Relaxed structures: amorphous SiO2/HfO2 with an oxide layer of 50% Al and 50% Pr

Each slab has the added oxide between SiO2 below and HfO2 above. Learned potentials melted, quenched and relaxed it. DFT then relaxed only its middle, for up to 12 steps.

A slab (Al4Hf24O108Pr4Si24), relaxed in r2SCAN:
164
Lattice="10.5 0 0 0 10.5 0 0 0 29" pbc="T T F"
O 4.413 2.258 5.324
O 3.94 5.146 5.375
O 2.058 3.404 5.513
O 4.41 7.723 5.629
O 5.436 10.142 5.716
O 2.868 0.084 5.785
O 1.858 6.798 5.784
O 9.622 7.086 5.832
Si 3.628 3.621 5.858
O 0.536 1.276 6.022
O 7.02 7.79 5.99
Si 4.308 0.776 6.073
Si 3.434 6.524 6.11
O 0.703 9.109 6.203
Si 5.616 8.594 6.279
Si 0.883 2.815 6.442
O 10.113 3.799 6.354
O 7.891 5.193 6.463
Si 0.564 7.515 6.46
Si 1.424 10.497 6.522
Si 8.194 6.815 6.584
Si 8.693 3.921 7.127
O 8.135 2.381 7.175
O 3.928 3.719 7.447
O 4.317 1.161 7.665
O 3.536 6.479 7.72
O 5.439 8.671 7.896
O 1.507 2.741 7.959
O 1.609 0.13 8.143
O 0.491 7.145 8.057
O 6.822 0.281 8.193
O 8.406 7.182 8.164
Si 4.563 2.6 8.402
Si 7.302 1.797 8.459
O 6.127 2.892 8.499
O 8.848 4.271 8.688
Si 1.221 1.483 8.946
Si 6.03 9.64 9.047
Si 9.74 7.282 9.103
Si 3.962 6.578 9.236
O 10.142 1.399 9.279
O 4.078 2.778 9.902
O 7.81 1.886 10.013
O 4.783 5.529 9.986
O 3.337 7.819 9.986
O 9.789 8.579 10
O 5.075 10.437 10.149
Si 8.992 4.694 10.245
O 9.932 6.049 10.217
O 6.723 8.775 10.262
O 1.844 1.615 10.414
Si 9.342 1.873 10.616
O 7.585 5.016 10.867
O 9.735 3.424 10.969
Si 2.953 2.592 11.054
O 2.396 4.113 11.305
Si 5.826 9.62 11.42
Pr 5.784 4.042 11.606
Si 3.221 8.107 11.636
O 9.474 0.92 11.89
O 2.012 9.112 11.923
Pr 10.368 8.133 12.138
O 4.685 8.658 12.111
O 2.808 6.615 12.214
O 3.646 1.904 12.288
O 6.731 10.446 12.421
Si 2.607 5.054 12.642
Al 8.314 0.341 13.153
O 3.885 4.467 13.413
Pr 1.929 0.669 13.518
O 6.751 4.405 13.558
O 1.317 4.886 13.589
O 9.123 9.34 13.603
O 9.835 6.531 13.853
O 8.271 1.553 14.403
Si 0.465 5.707 14.7
O 2.072 9.355 14.78
O 0.483 1.89 15.005
O 3.121 1.982 14.955
Al 3.795 3.593 14.968
Si 6.592 4.791 15.078
O 1.375 6.899 15.364
O 3.978 7.546 15.381
O 6.774 6.398 15.501
Pr 8.795 7.953 15.534
Si 2.479 8.086 15.662
Hf 9.189 2.519 15.794
O 5.165 4.33 15.758
O 10.363 4.76 15.87
O 6.794 9.019 15.858
O 7.724 4.077 16.029
Al 1.768 2.328 16.197
Al 5.536 7.709 16.154
O 2.707 3.949 16.347
O 8.442 1.371 17.306
O 2.375 8.526 17.261
O 2.273 1.116 17.45
O 0.383 2.795 17.427
O 8.852 9.155 17.527
O 5.379 6.444 17.577
O 8.974 6.456 17.601
O 5.153 8.906 17.57
Hf 7.094 10.109 17.63
O 5.272 0.9 17.699
Hf 3.796 4.927 17.845
Hf 7.223 5.255 17.871
O 1.888 5.823 17.953
Hf 3.579 10.165 18.029
Hf 0.036 4.892 18.08
O 5.768 3.946 18.417
O 8.608 3.994 18.533
O 3.408 3.366 18.996
Hf 9.072 2.146 19.175
Hf 1.695 2.178 19.201
Hf 5.256 2.205 19.209
Hf 1.866 7.515 19.184
Hf 9.05 7.869 19.174
Hf 5.325 7.666 19.283
O 0.317 8.705 19.276
O 7.068 8.876 19.278
O 3.542 8.777 19.541
O 7.165 1.267 19.592
O 3.781 6.179 19.617
O 7.094 6.27 19.623
O 3.575 0.931 19.689
O 0.117 0.951 19.672
O 0.332 3.599 19.66
O 0.042 6.253 19.664
O 1.883 2.139 21.319
O 5.385 2.137 21.317
O 8.885 2.137 21.317
O 1.884 7.39 21.327
O 5.383 7.388 21.322
O 8.889 7.386 21.325
O 1.886 4.864 21.519
O 5.385 4.863 21.518
O 8.888 4.862 21.517
O 1.886 10.112 21.516
O 5.387 10.111 21.514
O 8.89 10.11 21.517
Hf 0.137 0.726 21.804
Hf 3.636 0.726 21.802
Hf 7.139 0.725 21.801
Hf 0.136 5.978 21.811
Hf 3.636 5.978 21.81
Hf 7.137 5.975 21.808
Hf 1.885 3.39 22.905
Hf 5.385 3.388 22.903
Hf 8.886 3.388 22.903
Hf 1.886 8.642 22.909
Hf 5.387 8.641 22.906
Hf 8.888 8.64 22.908
O 0.133 2.094 23.276
O 3.638 2.095 23.273
O 7.136 2.096 23.271
O 0.136 4.535 23.333
O 3.635 4.536 23.333
O 7.136 4.536 23.331
O 0.134 7.345 23.285
O 3.642 7.346 23.282
O 7.134 7.347 23.276
O 0.139 9.787 23.332
O 3.636 9.788 23.329
O 7.138 9.788 23.328

A slab (Al4Hf24O108Pr4Si24), relaxed in r2SCAN:
164
Lattice="10.5 0 0 0 10.5 0 0 0 29" pbc="T T F"
O 0.461 9.756 5.166
O 0.655 1.933 5.271
O 9.621 7.134 5.361
O 3.019 0.403 5.598
O 9.746 4.379 5.665
Si 1.363 0.512 5.775
O 8.379 9.39 5.849
Si 9.87 8.713 5.859
Si 10.28 2.947 6.256
Si 9.252 5.818 6.309
O 5.738 10.232 6.278
O 7.651 5.815 6.714
O 3.642 8.702 6.716
Si 4.124 10.233 6.656
O 8.962 2.128 6.794
O 4.944 6.432 6.792
Si 7.14 9.61 6.906
O 2.16 6.698 7.255
O 0.056 8.493 7.312
O 1.25 0.537 7.391
Si 3.674 7.267 7.427
Si 6.43 6.566 7.507
O 0.745 3.134 7.571
O 6.796 8.162 7.57
O 10.139 5.967 7.665
Si 0.728 7.141 7.907
O 7.773 0.113 8.02
O 4.055 0.388 8.149
Si 8.644 1.46 8.246
Si 0.999 1.764 8.428
O 6.143 5.999 9.028
O 3.961 7.389 9.022
O 10.061 1.216 9.075
O 7.797 2.413 9.255
O 2.228 1.841 9.408
Si 3.769 1.29 9.482
O 0.89 7.44 9.461
O 4.703 2.58 9.831
Si 5.038 6.682 10.007
Pr 10.362 9.048 10.539
O 3.886 0.237 10.688
Si 7.426 2.56 10.826
O 5.594 7.983 10.777
O 8.238 8.37 10.881
O 4.681 5.465 11.003
O 2.978 3.761 11.109
Si 4.659 3.759 11.068
O 6.401 3.758 11.147
O 6.977 1.112 11.438
O 1.386 10.31 11.556
Si 6.903 8.172 11.675
O 8.69 2.921 11.764
O 0.504 3.915 11.817
Si 2.897 0.019 11.95
Si 1.986 4.45 12.137
O 1.978 6.043 12.173
Si 9.716 3.68 12.724
O 3.542 9.227 12.732
O 4.743 3.323 12.793
O 6.754 9.415 12.797
Si 7.13 0.505 12.934
O 3.035 1.322 12.902
O 6.776 7.054 12.857
O 0.007 8.195 12.995
O 9.069 5.034 13.32
O 8.759 0.501 13.363
Al 1.22 6.969 13.366
Si 3.536 2.617 13.676
O 2.372 3.818 13.661
Pr 6.466 4.863 13.681
O 10.131 2.674 13.988
O 6.26 1.15 14.083
Si 3.61 8.864 14.291
Al 9.825 9.104 14.332
Al 6.829 8.106 14.374
O 2.513 7.644 14.495
Si 9.559 1.282 14.582
O 0.772 5.919 14.783
O 5.132 8.586 14.823
O 0.212 0.133 14.899
O 8.174 9.135 15.08
O 7.489 6.68 15.191
O 3.088 10.128 15.164
O 3.666 2.309 15.253
O 7.924 4.096 15.352
Hf 9.223 5.691 15.353
O 5.043 4.668 15.581
O 10.328 8.033 15.685
Pr 5.263 0.441 16.04
O 8.764 1.481 15.97
Al 1.443 7.237 15.955
Pr 2.006 3.886 16.224
Hf 1.634 10.485 16.618
O 10.094 4.348 16.711
O 6.16 2.462 16.929
Hf 8.225 3.104 16.974
Si 5.4 3.946 16.955
O 2.143 8.545 16.966
Hf 8.761 8.556 17.116
O 0.99 1.829 17.343
O 1.82 6.067 17.251
O 9.044 6.57 17.353
O 6.782 9.152 17.465
O 3.377 0.515 17.628
O 6.704 4.66 17.729
O 10.387 9.765 17.74
O 4 3.898 17.874
Hf 10.358 5.514 18.569
Hf 2.538 7.562 18.703
O 9.073 3.472 18.851
O 4.343 8.597 18.864
O 1.337 4.038 19.079
O 0.512 7.38 19.072
Hf 0.373 2.264 19.227
O 8.522 8.687 19.248
Hf 6.412 8.756 19.382
Hf 3.65 10.456 19.477
Hf 7.151 5.024 19.643
O 1.976 9.314 19.713
O 6.133 6.721 19.83
Hf 10.38 9.317 19.755
O 9.637 0.81 19.936
Hf 3.513 4.104 19.851
O 2.764 5.977 19.906
O 5.619 0.109 19.951
O 2.218 1.496 20.001
O 9.007 5.858 20.045
O 5.447 4.124 20.129
O 0.371 2.619 21.642
O 3.868 2.62 21.639
O 7.37 2.621 21.639
O 0.373 7.871 21.635
O 3.871 7.87 21.637
O 7.373 7.871 21.636
O 0.37 0.092 21.835
O 3.87 0.093 21.832
O 7.372 0.095 21.833
O 0.367 5.343 21.836
O 3.871 5.343 21.834
O 7.368 5.343 21.834
Hf 2.12 1.207 22.123
Hf 5.621 1.208 22.121
Hf 9.122 1.208 22.125
Hf 2.119 6.457 22.119
Hf 5.62 6.458 22.12
Hf 9.118 6.457 22.122
Hf 0.369 3.871 23.225
Hf 3.869 3.87 23.224
Hf 7.367 3.871 23.224
Hf 0.37 9.118 23.223
Hf 3.87 9.121 23.221
Hf 7.371 9.122 23.221
O 2.12 2.575 23.596
O 5.619 2.575 23.594
O 9.121 2.576 23.596
O 2.119 5.016 23.647
O 5.619 5.017 23.648
O 9.116 5.017 23.65
O 2.119 7.825 23.59
O 5.622 7.827 23.591
O 9.12 7.826 23.593
O 2.121 10.266 23.649
O 5.62 10.267 23.646
O 9.119 10.268 23.651

A slab (Al4Hf24O108Pr4Si24), relaxed in r2SCAN:
164
Lattice="10.5 0 0 0 10.5 0 0 0 29" pbc="T T F"
O 3.448 8.718 5.187
O 0.634 7.739 5.342
O 6.03 9.548 5.317
O 8.596 8.468 5.675
O 4.009 0.845 5.783
O 7.993 0.663 5.948
Si 2.166 7.961 5.913
Si 4.506 9.771 5.898
O 9.42 3.087 6.067
O 2.666 6.396 6.139
Si 7.485 9.611 6.09
O 9.349 5.873 6.158
Si 9.773 7.464 6.231
O 10.472 0.589 6.333
O 3.148 3.468 6.25
Si 9.185 1.55 6.626
Si 3.411 1.947 6.846
Si 2.521 4.906 6.847
Si 9.834 4.478 6.872
O 0.948 4.583 7.021
O 1.863 9.152 7.027
Si 1.078 0.036 7.388
O 2.069 1.305 7.504
O 4.611 9.432 7.496
O 7.209 9.273 7.652
O 10.144 7.732 7.808
O 4.399 2.02 8.143
O 8.902 1.745 8.226
O 3.348 5.159 8.204
O 9.188 4.302 8.361
Si 5.838 8.989 8.45
O 0.243 10.16 8.728
O 6.021 5.048 8.826
O 5.655 7.423 8.839
Si 4.71 6.025 8.974
Si 10.239 8.664 9.143
Si 9.034 2.985 9.276
Si 4.564 2.162 9.754
O 8.792 8.732 9.885
O 5.662 9.457 9.953
O 7.593 3.251 10.054
O 0.891 7.998 10.095
Si 6.377 4.342 10.24
O 10.171 2.708 10.324
O 5.851 1.363 10.358
O 4.924 3.573 10.421
O 3.24 1.597 10.547
O 4.125 6.143 10.464
O 0.877 5.497 11.141
Si 5.872 10.462 11.135
Si 1.202 7.113 11.395
Si 8.447 9.028 11.465
O 6.708 5.157 11.561
O 7.366 10.315 11.748
O 9.848 9.609 11.949
O 1.77 0.157 12.047
Si 3.232 0.807 12
Pr 1.155 3.147 11.991
Si 3.982 6.361 12.085
O 2.639 7.334 12.082
O 7.832 7.76 12.148
O 4.589 10.43 12.148
O 9.203 4.501 12.297
Si 10.338 5.559 12.539
Pr 7.975 2.56 12.567
O 10.496 7.187 12.557
Si 0.284 0.063 12.821
O 10.105 1.52 12.753
Al 6.894 6.464 12.779
O 5.232 7.041 12.82
O 3.71 4.953 12.861
O 3.203 2.041 13.077
O 0.805 4.955 13.662
O 6.218 3.433 13.884
Al 4.69 4.264 14.162
O 0.546 9.927 14.235
O 7.713 5.988 14.37
O 1.148 2.522 14.569
Si 2.702 2.155 14.699
O 8.472 2.518 14.806
O 3.565 3.392 15.245
O 3.017 0.741 15.334
Al 10.121 2.437 15.521
O 5.332 5.082 15.585
Pr 0.957 6.187 15.605
O 2.222 8.136 15.632
Hf 7.282 4.037 15.653
Si 7.77 6.91 15.798
O 6.564 7.918 15.842
Hf 1.553 9.975 15.934
O 9.306 7.511 16.106
O 9.736 4.084 16.195
O 10.407 0.945 16.441
Pr 4.404 7.853 16.81
O 7.666 5.693 16.926
O 2.757 5.711 17.023
O 6.432 3.152 17.285
Hf 4.282 4.412 17.308
O 3.115 9.938 17.515
O 0.669 9.431 17.711
O 5.771 9.676 17.742
O 3.779 2.478 17.825
O 1.037 2.871 17.78
O 0.272 6.103 17.936
O 5.219 6.028 18.012
Hf 9.787 7.995 18.109
Hf 4.518 0.703 18.188
Al 9.983 0.755 18.175
Hf 9.957 4.096 18.21
O 8.962 2.214 18.484
O 8.811 9.921 18.468
O 8.132 7.584 19.02
O 3.025 7.77 19.024
Hf 7.157 2.81 19.228
O 3.187 4.456 19.239
Hf 6.791 6.029 19.19
Hf 1.996 6.071 19.18
Hf 2.209 2.651 19.307
O 8.295 4.538 19.288
Hf 7.016 9.394 19.252
Hf 2.018 9.518 19.291
O 0.64 0.793 19.601
O 6.126 0.929 19.604
O 3.261 0.728 19.702
O 5.837 4.241 19.781
O 0.704 4.323 19.817
O 5.843 7.833 19.818
O 0.553 7.907 19.762
O 1.808 2.594 21.393
O 7.057 2.584 21.394
O 1.81 6.082 21.387
O 7.059 6.086 21.391
O 1.81 9.585 21.392
O 7.06 9.58 21.393
O 4.532 2.583 21.586
O 9.78 2.588 21.584
O 4.534 6.083 21.584
O 9.783 6.086 21.581
O 4.534 9.582 21.584
O 9.785 9.588 21.586
Hf 0.398 0.839 21.876
Hf 5.649 0.833 21.877
Hf 0.401 4.337 21.874
Hf 5.649 4.335 21.876
Hf 0.401 7.834 21.871
Hf 5.652 7.832 21.877
Hf 3.064 2.585 22.975
Hf 8.314 2.585 22.977
Hf 3.065 6.082 22.972
Hf 8.317 6.083 22.974
Hf 3.065 9.582 22.974
Hf 8.315 9.583 22.975
O 1.771 0.84 23.346
O 7.021 0.834 23.347
O 1.772 4.34 23.349
O 7.024 4.337 23.347
O 1.773 7.834 23.343
O 4.211 0.831 23.399
O 9.462 0.836 23.402
O 4.214 4.333 23.4
O 9.465 4.335 23.399
O 4.214 7.832 23.4
O 7.024 7.835 23.35
O 9.465 7.833 23.396

A slab (Al4Hf24O108Pr4Si24), relaxed in r2SCAN:
164
Lattice="10.5 0 0 0 10.5 0 0 0 29" pbc="T T F"
O 0.962 0.732 5.33
O 6.463 9.793 5.276
O 8.982 10.395 5.337
O 8.366 7.775 5.514
O 3.79 0.089 5.558
O 9.45 2.54 5.578
O 7.145 3.904 5.657
Si 9.97 1.032 5.937
O 9.337 5.275 5.887
Si 7.912 9.303 5.855
O 4.889 5.607 5.96
O 4.597 8.189 6.004
Si 5.062 9.721 6.114
Si 2.286 0.317 6.194
O 4.737 3.018 6.2
Si 8.681 3.822 6.225
Si 5.747 4.28 6.392
Si 9.066 6.73 6.569
Si 4.341 6.861 6.865
O 0.046 7.358 6.899
O 1.889 9.407 6.905
O 2.49 1.681 7.067
O 2.732 6.909 7.21
Si 3.699 2.698 7.39
Si 1.471 7.931 7.463
O 7.829 9.237 7.489
O 9.979 0.842 7.553
O 5.452 10.163 7.653
O 8.748 3.639 7.845
O 8.011 6.479 7.828
O 3.157 4.156 7.93
O 6.177 4.528 7.943
O 5.326 6.929 8.175
Si 6.609 5.971 8.549
Si 6.807 9.943 8.543
O 4.516 2.015 8.609
O 0.675 4.201 8.569
O 7.715 0.772 8.933
Si 9.32 0.895 9.021
O 1.248 8.226 9.033
Si 9.707 3.814 9.104
Si 2.16 4.037 9.24
O 9.712 2.315 9.802
O 10.113 10.294 9.92
O 2.396 2.513 9.972
O 6.315 9.371 9.964
Si 4.035 2.033 10.121
O 9.335 4.957 10.148
O 6.673 5.91 10.147
Si 0.283 8.803 10.197
O 9.54 7.745 10.29
O 2.375 5.119 10.418
O 4.476 0.632 10.749
O 4.661 3.286 10.873
Si 9.502 6.309 11.053
Si 5.774 10.218 11.29
O 1.202 9.058 11.485
Si 6.762 5.732 11.793
O 0.457 6.273 11.766
O 7.02 0.476 11.943
Si 1.808 5.353 11.942
Pr 0.587 1.664 12.057
O 8.285 6.243 12.074
O 6.63 4.14 12.213
O 5.016 9.238 12.321
Si 5.154 3.479 12.402
O 1.343 3.996 12.661
O 5.663 6.455 12.658
O 2.692 6.484 12.802
Al 1.757 8.075 12.86
O 5.055 2.019 13.081
O 4.087 4.389 13.189
O 9.596 0.636 13.437
Al 7.827 0.329 13.542
O 2.809 9.18 13.749
O 1.875 1.485 13.789
Al 4.374 6.113 13.837
Si 4.433 9.173 13.823
O 0.464 8.015 13.978
O 7.283 9.288 14.121
Si 5.414 1.458 14.565
O 4.841 7.828 14.639
O 7.003 1.459 14.689
O 8.214 6.569 14.751
O 4.804 10.433 14.805
Pr 2.289 3.548 14.863
Al 9.855 7.136 14.919
Pr 0.747 10.415 15.073
O 4.449 2.347 15.547
O 4.003 5.415 15.465
Hf 7.121 7.962 15.493
O 9.385 8.724 15.728
O 0.089 5.865 15.926
O 0.305 2.244 16.028
O 5.693 7.067 17.026
O 2.88 0.581 17.256
O 2.816 3.83 17.338
Pr 4.461 9.172 17.31
O 6.997 9.209 17.268
Hf 4.38 5.601 17.435
O 8.232 7.146 17.437
Hf 4.194 2.218 17.541
O 3.074 7.192 17.517
O 8.473 0.568 17.559
Hf 9.631 2.141 17.551
O 8.658 3.933 17.568
Hf 9.647 5.776 17.631
Hf 9.231 9.098 17.633
O 0.381 10.356 17.653
O 5.538 3.694 17.795
O 5.462 0.849 18.043
O 0.114 7.693 18.251
Hf 1.788 0.44 18.92
O 0.615 5.329 18.914
Hf 6.818 7.407 18.949
Hf 7.015 0.165 18.989
O 0.535 2.235 18.998
Hf 7.124 4.05 19.036
Hf 1.839 7.192 19.034
Hf 1.854 3.829 19.116
O 5.792 5.697 19.16
O 5.629 8.993 19.354
O 2.644 9.124 19.385
O 3.127 2.1 19.454
O 7.917 2.134 19.476
O 3.095 5.494 19.498
O 8.337 5.635 19.519
O 8.335 9.054 19.532
O 7.104 0.345 21.146
O 7.104 3.841 21.146
O 7.106 7.339 21.143
O 1.851 0.34 21.16
O 1.852 3.829 21.167
O 1.854 7.327 21.159
O 4.375 0.341 21.343
O 4.377 3.839 21.349
O 4.378 7.338 21.34
O 9.629 0.342 21.355
O 9.63 3.84 21.358
O 9.632 7.342 21.35
Hf 3.257 2.089 21.645
Hf 8.513 2.092 21.638
Hf 3.259 5.588 21.645
Hf 8.515 5.592 21.634
Hf 3.261 9.088 21.637
Hf 8.516 9.091 21.635
Hf 0.597 0.337 22.747
Hf 5.845 0.342 22.729
Hf 5.848 3.842 22.731
Hf 0.597 7.337 22.744
Hf 5.848 7.341 22.726
Hf 0.595 3.836 22.751
O 1.888 2.082 23.124
O 7.135 2.095 23.103
O 1.887 5.586 23.119
O 7.136 5.595 23.098
O 1.888 9.083 23.108
O 7.136 9.092 23.096
O 4.696 2.091 23.165
O 9.945 2.089 23.175
O 4.697 5.595 23.165
O 9.944 5.592 23.171
O 4.697 9.091 23.158
O 9.946 9.089 23.172

A slab (Al4Hf24O108Pr4Si24), relaxed in r2SCAN:
164
Lattice="10.5 0 0 0 10.5 0 0 0 29" pbc="T T F"
O 3.967 4.629 5.158
O 3.258 1.998 5.393
O 1.226 3.705 5.449
O 4.621 7.228 5.491
Si 2.859 3.557 5.753
O 6.643 5.344 5.821
Si 5.016 5.669 5.905
O 9.648 1.973 6.221
O 9.304 4.615 6.201
O 6.356 9.007 6.155
O 3.869 9.921 6.21
O 8.404 7.239 6.259
Si 10.417 3.417 6.432
Si 4.815 8.59 6.425
O 8.76 9.915 6.382
Si 3.644 0.997 6.64
Si 8.084 5.656 6.586
Si 7.81 8.662 6.787
Si 8.967 0.831 7.17
O 5.014 1.647 7.228
O 2.965 3.715 7.364
O 4.716 5.544 7.483
O 7.546 1.38 7.728
O 2.458 1.23 7.782
O 0.539 3.223 7.95
O 4.599 8.04 7.954
O 2.336 6.853 8.138
O 8.011 5.58 8.214
Si 2.073 2.758 8.316
Si 6.07 1.26 8.375
Si 3.93 6.607 8.38
O 7.625 8.585 8.42
O 9.85 0.458 8.464
O 5.637 10.237 8.744
O 10.43 6.488 8.938
O 0.984 8.976 9.03
Si 1.211 7.397 9.167
Si 8.971 5.983 9.492
Si 6.524 9.094 9.533
O 5.912 2.22 9.628
Si 0.168 10.225 9.663
O 2.54 3.166 9.795
O 3.994 6.07 9.899
O 9.052 4.638 10.402
O 8.465 7.183 10.446
O 5.668 8.011 10.38
O 0.976 0.872 10.518
O 1.663 7.134 10.7
O 7.458 9.632 10.758
O 9.914 9.467 10.855
Si 5.861 2.368 11.224
Si 3.019 6.415 11.155
Si 3.021 3.516 11.301
Si 8.633 8.594 11.257
O 4.605 3.348 11.545
O 7.265 3.035 11.644
Si 8.733 3.735 11.708
O 9.961 2.642 11.845
O 2.654 5.006 11.828
Si 0.777 1.664 11.942
O 5.544 0.981 11.968
Si 5.441 7.66 11.973
O 3.781 7.513 12.052
O 2.099 2.581 12.221
O 6.13 6.387 12.582
O 8.714 8.22 12.793
O 5.527 9.016 12.899
O 8.721 4.509 13.111
Si 5.915 0.076 13.286
O 0.746 0.921 13.346
O 7.449 0.282 13.655
O 0.925 8.942 13.767
Al 9.986 7.975 13.903
Pr 3.184 8.891 14.186
Pr 6.632 4.958 14.376
O 4.835 0.358 14.487
O 10.258 6.357 14.495
Pr 10.373 3.784 14.606
O 3.281 6.769 14.576
O 6.87 2.691 14.939
Al 7.876 1.274 15.023
Hf 0.318 10.482 15.091
O 9.579 1.641 15.186
O 4.503 4.041 15.243
O 9.578 8.879 15.489
Hf 3.409 5.506 15.969
O 2.027 10.079 16.049
O 5.574 6.408 16.072
Pr 5.078 2.039 16.203
O 1.627 4.418 16.151
O 8.808 4.639 16.189
O 7.42 0.29 16.422
Hf 10.086 6.596 16.443
O 8.074 7.249 16.7
O 1.496 7.271 16.722
Si 6.544 6.978 17.198
Hf 8.428 9.402 17.353
O 10.286 10.485 17.425
O 6.308 8.546 17.698
O 3.149 2.543 17.831
Hf 1.435 9.035 17.771
O 6.945 2.758 17.919
O 10.346 2.739 18.004
O 10.396 5.304 18.002
O 3.38 5.395 18.048
Hf 8.651 3.891 18.129
O 10.072 8.031 18.092
O 3.405 8.428 18.148
Hf 1.675 4.022 18.26
O 6.48 6.007 18.489
Al 4.957 9.006 18.705
O 5.026 0.248 18.859
O 8.343 0.085 19.092
O 1.677 0.152 19.182
Hf 10.277 1.151 19.232
Hf 3.296 1.464 19.477
Hf 6.8 1.5 19.459
Hf 3.145 6.768 19.489
Hf 10.293 6.591 19.586
O 8.619 5.171 19.725
O 1.581 5.395 19.798
O 8.589 2.497 19.934
O 1.592 2.632 19.942
Al 7.336 6.362 19.945
O 1.484 7.918 19.887
O 5.048 2.502 20.043
O 8.483 7.696 20.048
O 4.963 7.83 20.027
O 3.302 1.385 21.629
O 6.798 1.387 21.627
O 10.297 1.385 21.624
O 3.301 6.635 21.628
O 6.794 6.636 21.629
O 10.3 6.634 21.625
O 3.302 3.912 21.82
O 6.796 3.913 21.822
O 10.301 3.91 21.82
O 3.302 9.162 21.821
O 6.797 9.164 21.819
O 10.299 9.162 21.82
Hf 1.551 2.796 22.108
Hf 5.049 2.795 22.112
Hf 8.548 2.797 22.109
Hf 1.55 8.048 22.106
Hf 5.05 8.045 22.11
Hf 8.549 8.048 22.109
Hf 3.302 0.131 23.212
Hf 6.8 0.133 23.211
Hf 10.3 0.135 23.209
Hf 3.301 5.382 23.211
Hf 6.798 5.381 23.213
Hf 10.301 5.382 23.208
O 1.546 1.428 23.581
O 5.053 1.426 23.587
O 8.552 1.426 23.584
O 1.553 4.234 23.635
O 5.048 4.232 23.642
O 8.549 4.232 23.635
O 1.547 6.676 23.578
O 5.049 6.675 23.585
O 8.551 6.673 23.579
O 1.552 9.486 23.633
O 5.05 9.483 23.638
O 8.549 9.484 23.635

A slab (Al4Hf24O108Pr4Si24), relaxed in r2SCAN:
164
Lattice="10.5 0 0 0 10.5 0 0 0 29" pbc="T T F"
O 2.502 4.258 5.066
O 5.231 5.897 5.288
O 10.445 3.09 5.484
Si 3.899 4.96 5.715
O 7.493 2.953 5.909
O 7.966 6.501 5.944
O 4.702 3.563 6.043
Si 1.437 3.488 6.079
Si 9.06 3.06 6.424
Si 6.396 6.218 6.432
O 0.376 6.528 6.457
O 2.119 2.193 6.743
O 3.147 6.063 6.688
Si 6.14 3.351 6.792
Si 9.309 6.097 6.827
O 9.16 4.525 7.069
O 5.918 7.503 7.287
O 1.319 4.409 7.439
O 6.425 4.864 7.369
Si 1.668 5.991 7.378
O 9.197 1.808 7.458
O 5.834 2.175 7.862
O 5.696 10.062 8.026
O 3.481 0.656 8.107
Si 2.323 1.757 8.295
O 9.209 6.753 8.276
Si 6.169 8.598 8.447
Si 5.029 0.92 8.526
O 7.749 8.847 8.638
O 0.892 1.212 8.817
Si 9.854 1.72 8.94
O 1.892 6.64 8.858
Si 8.969 7.982 9.28
O 2.921 2.842 9.402
O 0.002 8.485 9.47
O 9.829 3.18 9.579
O 5.428 8.169 9.838
O 9.11 0.639 9.902
O 5.015 1.316 10.11
Si 1.131 7.457 10.077
Si 4.082 2.555 10.561
O 4.806 3.954 10.819
O 8.511 7.615 10.801
O 2.125 8.501 10.836
Pr 0.907 3.665 11.054
O 0.644 6.348 11.139
Si 5.456 7.922 11.441
Si 9.357 0.874 11.515
O 5.511 6.332 11.701
O 0.263 1.561 11.819
O 3.192 2.128 11.834
O 8.186 1.924 12.001
Si 5.516 4.758 12.055
Si 8.233 8.499 12.144
O 6.642 8.781 12.128
O 7.04 4.288 12.163
O 9.069 9.89 12.197
O 4.222 8.506 12.311
Si 2.623 8.765 12.337
O 9.614 4.296 12.463
Si 8.291 3.407 12.627
O 2.422 10.294 12.869
Si 3.136 1.212 13.184
O 1.765 4.588 13.189
O 4.759 4.38 13.408
Pr 0.106 6.316 13.432
O 8.529 7.589 13.449
O 2.051 7.798 13.5
O 4.592 0.933 13.812
O 2.315 2.131 14.237
O 8.238 3.138 14.277
Si 1.894 3.667 14.469
O 9.986 1.17 14.823
Al 4.718 4.865 15.045
Si 9.559 2.665 15.152
O 0.392 3.622 15.18
O 5.25 6.533 15.187
O 10.368 8.48 15.249
Al 4.886 0.492 15.432
Pr 3.616 8.073 15.384
O 2.953 4.401 15.546
Pr 7.415 7.618 15.624
Al 9.989 10.2 15.694
O 5.562 9.351 15.831
O 5.735 4.047 16.209
O 8.908 5.86 16.179
O 1.098 6.231 16.188
O 3.357 0.14 16.292
Al 6.914 2.756 16.424
O 8.399 9.886 16.367
O 6.001 1.285 16.513
Si 0.524 7.717 16.512
O 8.752 2.88 16.579
O 1.894 8.442 16.914
O 0.282 10.434 17.307
Hf 2.111 4.964 17.508
O 3.861 6.044 17.733
Hf 8.779 4.828 17.769
O 10.074 7.947 17.829
Hf 5.63 9.894 17.929
Hf 2.347 10.154 17.936
O 6.975 5.891 18.004
O 7.186 8.474 18.031
O 4.013 8.648 17.989
O 7.092 3.375 18.146
O 3.561 3.533 18.078
O 0.296 4.063 18.094
Hf 5.348 4.674 18.331
Hf 8.929 9.901 18.306
O 7.087 0.383 18.919
O 4.199 0.56 18.871
O 1.753 1.304 19.044
O 1.788 6.233 19.15
O 9.328 1.179 19.29
Hf 0.272 2.607 19.547
O 9.055 6.125 19.456
Hf 3.689 7.375 19.468
Hf 3.529 2.265 19.611
Hf 7.099 7.22 19.591
Hf 7.471 2.153 19.683
Hf 0.166 7.308 19.673
O 5.315 6.083 19.859
O 1.955 8.732 19.915
O 5.436 3.243 20.004
O 5.503 8.652 20.035
O 8.943 3.526 20.093
O 9.006 8.732 20.063
O 1.971 3.549 20.189
O 0.206 2.3 21.716
O 3.703 2.3 21.716
O 7.205 2.303 21.715
O 0.207 7.551 21.718
O 3.704 7.551 21.719
O 7.208 7.552 21.718
O 0.211 4.828 21.913
O 3.71 4.827 21.912
O 7.211 4.829 21.91
O 0.21 10.076 21.912
O 3.709 10.076 21.912
O 7.21 10.078 21.909
Hf 1.96 3.712 22.202
Hf 5.46 3.714 22.2
Hf 8.96 3.714 22.2
Hf 1.959 8.963 22.204
Hf 5.459 8.964 22.201
Hf 8.959 8.964 22.202
Hf 0.21 1.049 23.3
Hf 3.71 1.05 23.3
Hf 7.211 1.05 23.299
Hf 0.212 6.299 23.302
Hf 3.712 6.297 23.302
Hf 7.211 6.298 23.302
O 1.956 2.342 23.675
O 5.457 2.344 23.671
O 8.957 2.344 23.672
O 1.963 5.151 23.727
O 5.463 5.152 23.726
O 8.961 5.152 23.726
O 1.957 7.592 23.677
O 5.457 7.593 23.674
O 8.96 7.593 23.675
O 1.96 10.401 23.726
O 5.462 10.402 23.725
O 8.96 10.402 23.726
